Relaxed structures from a DFT study of Mo((CH3)3CN) adsorbed on Mo(110) precovered with 10.7 O per nm²

They can include metastable forms and reference structures, such as a clean host or a free molecule. Learned potentials proposed many of the starting structures, and made any amorphous part.

A slab (C4H9Mo65NO12), relaxed in rev-vdW-DF2 with the first 32 atoms held:
91
Lattice="10.9074 0 0 -3.6358 10.2836 0 0 0 27.5" pbc="T T F"
Mo 0 0 6
Mo 2.727 0 6
Mo 5.454 0 6
Mo 8.181 0 6
Mo -0.909 2.571 6
Mo 1.818 2.571 6
Mo 4.545 2.571 6
Mo 7.272 2.571 6
Mo -1.818 5.142 6
Mo 0.909 5.142 6
Mo 3.636 5.142 6
Mo 6.363 5.142 6
Mo -2.727 7.713 6
Mo 0 7.713 6
Mo 2.727 7.713 6
Mo 5.454 7.713 6
Mo 0.909 1.285 8.226
Mo 3.636 1.285 8.226
Mo 6.363 1.285 8.226
Mo 9.089 1.285 8.226
Mo 0 3.856 8.226
Mo 2.727 3.856 8.226
Mo 5.454 3.856 8.226
Mo 8.181 3.856 8.226
Mo -0.909 6.427 8.226
Mo 1.818 6.427 8.226
Mo 4.545 6.427 8.226
Mo 7.272 6.427 8.226
Mo -1.818 8.998 8.226
Mo 0.909 8.998 8.226
Mo 3.636 8.998 8.226
Mo 6.363 8.998 8.226
Mo 1.867 2.591 10.425
Mo 7.245 10.223 10.361
Mo -0.863 10.254 10.43
Mo -0.881 2.537 10.461
Mo 4.553 2.547 10.512
Mo 7.32 2.539 10.488
Mo -1.772 5.114 10.501
Mo 0.955 5.145 10.457
Mo 3.667 5.148 10.469
Mo 6.395 5.118 10.486
Mo -2.702 7.686 10.471
Mo 0.024 7.712 10.479
Mo 2.738 7.721 10.481
Mo 5.463 7.697 10.479
Mo 1.826 10.279 10.487
Mo 4.536 10.282 10.475
Mo 0.931 1.082 12.402
Mo 5.656 3.867 12.64
Mo 6.377 8.889 12.618
Mo 0.238 3.841 12.701
Mo 7.367 6.313 12.728
Mo -0.817 6.373 12.73
Mo 1.921 6.407 12.72
Mo 4.613 6.373 12.737
Mo -1.839 8.883 12.678
Mo 3.68 8.962 12.723
Mo 9.218 1.197 12.769
Mo 3.633 1.3 12.795
Mo 6.389 1.264 12.753
Mo 2.877 3.804 12.818
Mo 8.391 3.793 12.777
Mo 0.891 8.999 12.766
O 7.791 0.323 13.899
O 4.968 0.363 13.948
O 6.902 2.908 13.87
O 3.231 5.447 13.945
O 5.93 5.442 13.923
O 8.695 5.427 13.938
O 0.504 5.454 13.915
O 2.247 8.047 13.906
O 5.022 8.036 13.883
O 7.673 8.02 13.872
O -0.513 8.055 13.921
O 9.794 2.795 14.017
Mo 1.062 2.252 14.4
N 3.026 2.425 14.533
H 5.17 3.874 15.641
H 5.611 2.138 15.709
C 3.484 2.528 15.969
H 3.833 0.376 16.127
C 4.95 2.909 16.119
H 2.729 4.579 16.154
H 2.163 0.857 16.525
C 3.228 1.154 16.61
H 1.538 3.344 16.661
C 2.618 3.605 16.653
H 5.179 3.013 17.191
H 3.474 1.186 17.682
H 2.913 3.706 17.708

A slab (C4H9Mo65NO12), relaxed in rev-vdW-DF2 with the first 32 atoms held:
91
Lattice="10.9074 0 0 -3.6358 10.2836 0 0 0 27.5" pbc="T T F"
Mo 0 0 6
Mo 2.727 0 6
Mo 5.454 0 6
Mo 8.181 0 6
Mo -0.909 2.571 6
Mo 1.818 2.571 6
Mo 4.545 2.571 6
Mo 7.272 2.571 6
Mo -1.818 5.142 6
Mo 0.909 5.142 6
Mo 3.636 5.142 6
Mo 6.363 5.142 6
Mo -2.727 7.713 6
Mo 0 7.713 6
Mo 2.727 7.713 6
Mo 5.454 7.713 6
Mo 0.909 1.285 8.226
Mo 3.636 1.285 8.226
Mo 6.363 1.285 8.226
Mo 9.089 1.285 8.226
Mo 0 3.856 8.226
Mo 2.727 3.856 8.226
Mo 5.454 3.856 8.226
Mo 8.181 3.856 8.226
Mo -0.909 6.427 8.226
Mo 1.818 6.427 8.226
Mo 4.545 6.427 8.226
Mo 7.272 6.427 8.226
Mo -1.818 8.998 8.226
Mo 0.909 8.998 8.226
Mo 3.636 8.998 8.226
Mo 6.363 8.998 8.226
Mo 1.902 2.602 10.442
Mo 4.637 2.57 10.442
Mo 7.344 2.573 10.435
Mo -0.88 10.231 10.444
Mo 4.606 10.262 10.448
Mo -0.828 2.58 10.454
Mo -1.813 5.136 10.46
Mo 0.927 5.143 10.476
Mo 6.373 5.139 10.46
Mo 3.658 5.154 10.485
Mo -0.041 7.701 10.452
Mo 2.683 7.714 10.461
Mo 5.428 7.72 10.495
Mo 8.149 7.716 10.521
Mo 1.864 10.239 10.475
Mo -3.579 10.271 10.462
Mo 3.896 1.206 12.573
Mo 6.792 1.253 12.634
Mo 9.527 1.322 12.642
Mo 1.275 1.369 12.654
Mo 0.153 3.824 12.733
Mo 5.6 3.752 12.73
Mo 8.331 3.793 12.724
Mo -0.974 6.303 12.679
Mo 1.77 6.312 12.688
Mo 4.452 6.33 12.679
Mo 7.182 6.302 12.701
Mo 2.908 3.757 12.757
Mo 0.665 8.838 12.773
Mo 3.341 8.883 12.777
Mo -2.195 9.034 12.846
Mo 5.979 8.954 12.84
O 0.091 0.08 13.714
O 4.633 10.267 13.722
O -0.834 8.021 13.849
O 1.491 2.882 13.949
O 6.947 2.852 13.925
O 9.686 2.894 13.924
O 3.092 5.443 13.921
O 5.761 5.424 13.901
O 8.53 5.438 13.916
O 0.382 5.464 13.914
O 7.289 7.924 13.894
O 4.254 2.691 13.954
Mo 5.241 0.393 14.413
N 2.14 8.786 14.514
H 4.029 6.987 15.581
H 1.606 6.286 15.754
C 2.345 8.329 15.939
H 4.502 8.688 15.904
H 0.332 7.49 16.069
C 3.794 7.887 16.166
C 1.37 7.208 16.299
H 6.407 0.1 16.662
H 1.006 9.911 16.716
C 2.053 9.555 16.834
H 3.937 7.638 17.229
H 1.447 6.994 17.376
H 2.151 9.288 17.897

A slab (C4H9Mo65NO12), relaxed in rev-vdW-DF2 with the first 32 atoms held:
91
Lattice="10.9074 0 0 -3.6358 10.2836 0 0 0 27.5" pbc="T T F"
Mo 0 0 6
Mo 2.727 0 6
Mo 5.454 0 6
Mo 8.181 0 6
Mo -0.909 2.571 6
Mo 1.818 2.571 6
Mo 4.545 2.571 6
Mo 7.272 2.571 6
Mo -1.818 5.142 6
Mo 0.909 5.142 6
Mo 3.636 5.142 6
Mo 6.363 5.142 6
Mo -2.727 7.713 6
Mo 0 7.713 6
Mo 2.727 7.713 6
Mo 5.454 7.713 6
Mo 0.909 1.285 8.226
Mo 3.636 1.285 8.226
Mo 6.363 1.285 8.226
Mo 9.089 1.285 8.226
Mo 0 3.856 8.226
Mo 2.727 3.856 8.226
Mo 5.454 3.856 8.226
Mo 8.181 3.856 8.226
Mo -0.909 6.427 8.226
Mo 1.818 6.427 8.226
Mo 4.545 6.427 8.226
Mo 7.272 6.427 8.226
Mo -1.818 8.998 8.226
Mo 0.909 8.998 8.226
Mo 3.636 8.998 8.226
Mo 6.363 8.998 8.226
Mo 1.835 2.59 10.402
Mo 7.253 10.236 10.4
Mo -0.868 10.256 10.435
Mo -0.891 2.536 10.468
Mo 4.549 2.559 10.476
Mo 7.295 2.553 10.491
Mo -1.787 5.111 10.498
Mo 0.962 5.13 10.462
Mo 3.658 5.13 10.455
Mo 6.38 5.117 10.497
Mo -2.706 7.69 10.483
Mo 0.047 7.691 10.481
Mo 2.747 7.715 10.471
Mo 5.46 7.696 10.5
Mo 1.849 10.266 10.457
Mo 4.545 10.281 10.492
Mo 0.984 1.115 12.498
Mo 3.642 1.23 12.576
Mo 0.171 3.796 12.69
Mo 5.524 3.919 12.68
Mo -0.803 6.333 12.725
Mo 1.991 6.328 12.699
Mo 4.64 6.446 12.675
Mo 7.39 6.375 12.744
Mo -1.767 8.852 12.651
Mo 0.936 8.965 12.728
Mo 3.698 8.993 12.737
Mo 6.452 8.976 12.732
Mo 9.182 1.228 12.756
Mo 6.374 1.317 12.752
Mo 8.335 3.801 12.773
Mo 2.822 3.701 12.891
O 4.882 0.398 13.872
O 7.721 0.364 13.914
O 6.805 2.964 13.895
O 0.563 5.422 13.886
O 5.91 5.507 13.907
O 8.697 5.45 13.938
O -0.446 8.018 13.887
O 2.284 7.989 13.87
O 5.021 8.043 13.905
O 7.761 8.028 13.911
O 10.587 0.405 13.979
O 9.741 2.875 14.013
Mo 1.081 2.346 14.553
N 2.648 3.372 14.888
H 4.005 5.697 15.591
H 5.231 3.512 15.779
H 2.268 5.813 16.014
C 3.114 3.809 16.219
C 3.224 5.336 16.275
H 4.408 2.057 16.402
C 4.474 3.152 16.489
H 1.091 3.804 17.069
H 1.952 2.216 17.183
C 2.068 3.316 17.235
H 3.503 5.648 17.293
H 4.811 3.407 17.505
H 2.379 3.55 18.264

A slab (C4H9Mo65NO12), relaxed in rev-vdW-DF2 with the first 32 atoms held:
91
Lattice="10.9074 0 0 -3.6358 10.2836 0 0 0 27.5" pbc="T T F"
Mo 0 0 6
Mo 2.727 0 6
Mo 5.454 0 6
Mo 8.181 0 6
Mo -0.909 2.571 6
Mo 1.818 2.571 6
Mo 4.545 2.571 6
Mo 7.272 2.571 6
Mo -1.818 5.142 6
Mo 0.909 5.142 6
Mo 3.636 5.142 6
Mo 6.363 5.142 6
Mo -2.727 7.713 6
Mo 0 7.713 6
Mo 2.727 7.713 6
Mo 5.454 7.713 6
Mo 0.909 1.285 8.226
Mo 3.636 1.285 8.226
Mo 6.363 1.285 8.226
Mo 9.089 1.285 8.226
Mo 0 3.856 8.226
Mo 2.727 3.856 8.226
Mo 5.454 3.856 8.226
Mo 8.181 3.856 8.226
Mo -0.909 6.427 8.226
Mo 1.818 6.427 8.226
Mo 4.545 6.427 8.226
Mo 7.272 6.427 8.226
Mo -1.818 8.998 8.226
Mo 0.909 8.998 8.226
Mo 3.636 8.998 8.226
Mo 6.363 8.998 8.226
Mo 0.95 5.11 10.437
Mo 9.088 5.097 10.436
Mo 0.05 7.775 10.357
Mo -3.599 10.252 10.44
Mo 2.733 0.005 10.486
Mo 5.47 0.001 10.483
Mo 1.82 2.549 10.491
Mo 7.286 2.544 10.482
Mo -0.898 2.571 10.5
Mo 4.548 2.55 10.488
Mo 3.651 5.113 10.474
Mo 6.388 5.103 10.482
Mo -2.681 7.69 10.467
Mo 2.76 7.705 10.472
Mo 5.497 7.681 10.504
Mo 4.573 10.277 10.478
Mo -0.669 6.507 12.402
Mo 9.181 1.041 12.631
Mo 6.425 1.198 12.74
Mo 0.92 1.294 12.688
Mo 3.717 1.251 12.734
Mo 5.522 3.745 12.725
Mo 4.648 6.341 12.73
Mo 1.977 6.453 12.657
Mo 3.729 8.906 12.728
Mo 6.462 8.851 12.696
Mo 0.981 8.965 12.721
Mo 8.287 3.76 12.835
Mo -0.027 3.856 12.752
Mo 2.735 3.876 12.755
Mo 7.405 6.2 12.767
Mo -1.793 9.005 12.783
O 5.006 0.306 13.935
O 7.789 0.264 13.899
O 2.216 0.37 13.907
O 6.869 2.81 13.933
O 1.314 2.922 13.897
O 4.073 2.913 13.91
O 5.939 5.402 13.924
O 3.165 5.488 13.929
O 2.293 8.033 13.912
O 5.07 7.99 13.899
O -0.52 7.927 13.967
O 7.768 7.902 13.956
Mo -1.604 5.913 14.441
N -1.313 4.005 14.574
H 9.038 1.384 15.449
H -0.076 1.59 15.382
C 9.908 1.878 15.905
C -1.179 3.392 15.945
H 0.959 3.84 16.084
H 7.556 3.302 16.204
C 0.028 4.059 16.623
C 8.435 3.725 16.71
H -0.095 5.158 16.669
H 8.288 4.819 16.795
H 9.991 1.494 16.934
H 8.49 3.325 17.733
H 0.122 3.701 17.659

A slab (C4H9Mo65NO12), relaxed in rev-vdW-DF2 with the first 32 atoms held:
91
Lattice="10.9074 0 0 -3.6358 10.2836 0 0 0 27.5" pbc="T T F"
Mo 0 0 6
Mo 2.727 0 6
Mo 5.454 0 6
Mo 8.181 0 6
Mo -0.909 2.571 6
Mo 1.818 2.571 6
Mo 4.545 2.571 6
Mo 7.272 2.571 6
Mo -1.818 5.142 6
Mo 0.909 5.142 6
Mo 3.636 5.142 6
Mo 6.363 5.142 6
Mo -2.727 7.713 6
Mo 0 7.713 6
Mo 2.727 7.713 6
Mo 5.454 7.713 6
Mo 0.909 1.285 8.226
Mo 3.636 1.285 8.226
Mo 6.363 1.285 8.226
Mo 9.089 1.285 8.226
Mo 0 3.856 8.226
Mo 2.727 3.856 8.226
Mo 5.454 3.856 8.226
Mo 8.181 3.856 8.226
Mo -0.909 6.427 8.226
Mo 1.818 6.427 8.226
Mo 4.545 6.427 8.226
Mo 7.272 6.427 8.226
Mo -1.818 8.998 8.226
Mo 0.909 8.998 8.226
Mo 3.636 8.998 8.226
Mo 6.363 8.998 8.226
Mo 1.84 2.577 10.449
Mo -2.706 7.697 10.435
Mo 0.023 7.699 10.438
Mo 5.466 7.681 10.424
Mo 4.582 10.263 10.437
Mo -0.88 2.542 10.502
Mo 4.572 2.544 10.509
Mo 7.303 2.542 10.49
Mo -1.801 5.138 10.486
Mo 0.925 5.138 10.475
Mo 3.649 5.138 10.479
Mo 6.386 5.122 10.476
Mo 2.749 7.708 10.463
Mo -3.609 10.255 10.474
Mo -0.888 10.259 10.463
Mo 1.846 10.261 10.488
Mo 4.55 6.291 12.639
Mo 6.347 8.937 12.566
Mo 3.769 1.247 12.725
Mo 6.618 1.174 12.71
Mo 1.081 1.321 12.651
Mo 0.085 3.808 12.726
Mo 2.812 3.795 12.721
Mo 8.268 3.783 12.717
Mo -0.906 6.378 12.662
Mo 1.79 6.402 12.743
Mo 7.257 6.381 12.731
Mo -1.656 8.921 12.656
Mo 3.761 8.915 12.673
Mo 0.987 8.977 12.672
Mo 9.267 1.195 12.776
Mo 5.544 3.78 12.751
O 5.123 0.29 13.851
O 6.873 2.809 13.909
O 9.584 2.837 13.903
O 1.386 2.898 13.927
O 4.138 2.858 13.917
O 0.385 5.49 13.907
O 3.154 5.465 13.882
O 5.854 5.459 13.907
O 8.606 5.472 13.878
O 2.366 8.055 13.853
O 7.638 8.172 14.022
O 2.146 0.229 14.104
Mo -3.397 10.061 14.716
H 7.399 1.189 15.698
N 10.031 0.425 15.882
H 9.119 2.958 16.257
H 3.929 9.806 16.337
C 7.705 0.59 16.566
C 9.164 0.887 16.943
C 9.382 2.393 17.16
H 7.046 0.857 17.406
H -0.474 2.599 17.406
H 8.749 2.737 17.992
H 5.778 9.299 18.046
C 9.56 0.093 18.204
H 10.612 0.276 18.462
H 8.931 0.415 19.046

A slab (Mo64O12), relaxed in rev-vdW-DF2 with the first 32 atoms held:
76
Lattice="10.9074 0 0 -3.6358 10.2836 0 0 0 27.5" pbc="T T F"
Mo 0 0 6
Mo 2.727 0 6
Mo 5.454 0 6
Mo 8.181 0 6
Mo -0.909 2.571 6
Mo 1.818 2.571 6
Mo 4.545 2.571 6
Mo 7.272 2.571 6
Mo -1.818 5.142 6
Mo 0.909 5.142 6
Mo 3.636 5.142 6
Mo 6.363 5.142 6
Mo -2.727 7.713 6
Mo 0 7.713 6
Mo 2.727 7.713 6
Mo 5.454 7.713 6
Mo 0.909 1.285 8.226
Mo 3.636 1.285 8.226
Mo 6.363 1.285 8.226
Mo 9.089 1.285 8.226
Mo 0 3.856 8.226
Mo 2.727 3.856 8.226
Mo 5.454 3.856 8.226
Mo 8.181 3.856 8.226
Mo -0.909 6.427 8.226
Mo 1.818 6.427 8.226
Mo 4.545 6.427 8.226
Mo 7.272 6.427 8.226
Mo -1.818 8.998 8.226
Mo 0.909 8.998 8.226
Mo 3.636 8.998 8.226
Mo 6.363 8.998 8.226
Mo 0.007 0.002 10.448
Mo 4.562 2.548 10.45
Mo 1.81 2.566 10.446
Mo -0.868 10.268 10.429
Mo 8.176 0.001 10.47
Mo -0.889 2.549 10.47
Mo 7.31 2.534 10.473
Mo -1.77 5.12 10.487
Mo 0.921 5.127 10.483
Mo 3.647 5.126 10.464
Mo 6.393 5.118 10.495
Mo -2.703 7.708 10.481
Mo 0.023 7.707 10.479
Mo 2.728 7.711 10.476
Mo 5.463 7.7 10.481
Mo 1.84 10.264 10.458
Mo 1.003 1.216 12.556
Mo 3.632 1.303 12.573
Mo 5.586 3.848 12.649
Mo 2.895 3.859 12.627
Mo 6.352 8.913 12.64
Mo 6.371 1.272 12.724
Mo 8.356 3.8 12.704
Mo 7.376 6.325 12.734
Mo -0.808 6.362 12.719
Mo 1.926 6.418 12.721
Mo 4.623 6.394 12.741
Mo -1.865 8.945 12.67
Mo 3.634 8.927 12.719
Mo 9.151 1.108 12.792
Mo 0.168 3.816 12.803
Mo 0.862 8.992 12.75
O -0.343 2.143 13.82
O 6.908 2.916 13.843
O 7.726 0.316 13.902
O 4.866 0.43 13.853
O 0.536 5.4 13.908
O 3.23 5.394 13.889
O 5.938 5.42 13.896
O 8.706 5.392 13.91
O 4.995 8.039 13.896
O 7.658 8.021 13.858
O -0.558 8.053 13.886
O 2.204 8.054 13.922
